Computed properties of ScIr2CuB2 (Cmmm)

ScIr2CuB2 was modelled from ScIr2RhB2 (Cmmm; itself a constructed crystal) by replacing Rh by Cu.

How was it computed?
r2SCAN: meta-GGA DFT (our DFT code), gave the structure
HSE06: hybrid DFT (our DFT code), relaxed for itself
PBEsol: plane-wave DFT (our DFT code), relaxed for itself
PET-OMat-S: machine-learned potential, relaxed for itself

Computing times, on virtual CPUs of a shared AMD EPYC server
Method | k-points | One run
r2SCAN (our DFT code) | 8×8×12 | 55 s on 1 CPU
r2SCAN (GPAW) | 8×8×12 | not given
PBEsol (our DFT code) | 8×8×12 | 34 s on 1 CPU
MS0 (VASP) | 8×8×12 | not given
r2SCAN+D3(BJ)-ATM (our DFT code) | 8×8×12 | 28 s on 1 CPU
HSE06 (our DFT code) | 7×7×10 | 35 s on 4 CPUs
PET-OMat-S | n/a | under 1 s on 1 CPU
One run is the wall time to compute the 6-atom cell from scratch, at fixed geometry with those k-points, plus any analysis of its bands, orbitals and charges, which differs between methods.

A machine-learned potential finds that this structure, once disturbed, distorts and gains at least 67 meV per atom. HSE06 tends to make a metal's bands too wide and its moments too large, so a GGA is often nearer to measurement. The density of states is a broadened average over interpolated bands, and can be 20% or more from the value at the Fermi level itself.

What does the calculation predict?
Property | r2SCAN | HSE06 | PBEsol | PET-OMat-S
Formation energy (eV/atom) | −0.478 | −0.496 | −0.441 | −0.422
Volume per atom (Å³) | 12.36 | 12.37 | 12.19 | 12.53
Bulk modulus (GPa) | n/a | n/a | 223 | 208
Density of states at E_F (states/eV per atom) | 0.47 | 0.32 | 0.51 | n/a
Shear modulus (GPa) | n/a | n/a | 108 | 100
Debye temperature from elasticity (K) | n/a | n/a | 440 | 424
Highest phonon at Γ (cm⁻¹) | n/a | 635 | 644 | 628

It has no band gap in r2SCAN. It has none in HSE06 either.

What is known of its stability?
At 0 K, PBEsol finds no imaginary vibration at the zone centre, though PET-OMat-S finds it unstable, with imaginary vibration in a supercell of 48 atoms (down to 121i cm⁻¹).

Where are the atoms?
The crystal is orthorhombic (Cmmm). Its primitive cell in fractional coordinates:
a, b, c = 5.075, 5.075, 3.202 Å; α, β, γ = 90°, 90°, 115.92°
B 0.672 0.328 0
B 0.328 0.672 0
Sc 0 0 0
Cu 0.5 0.5 0.5
Ir 0 0.5 0.5
Ir 0.5 0 0.5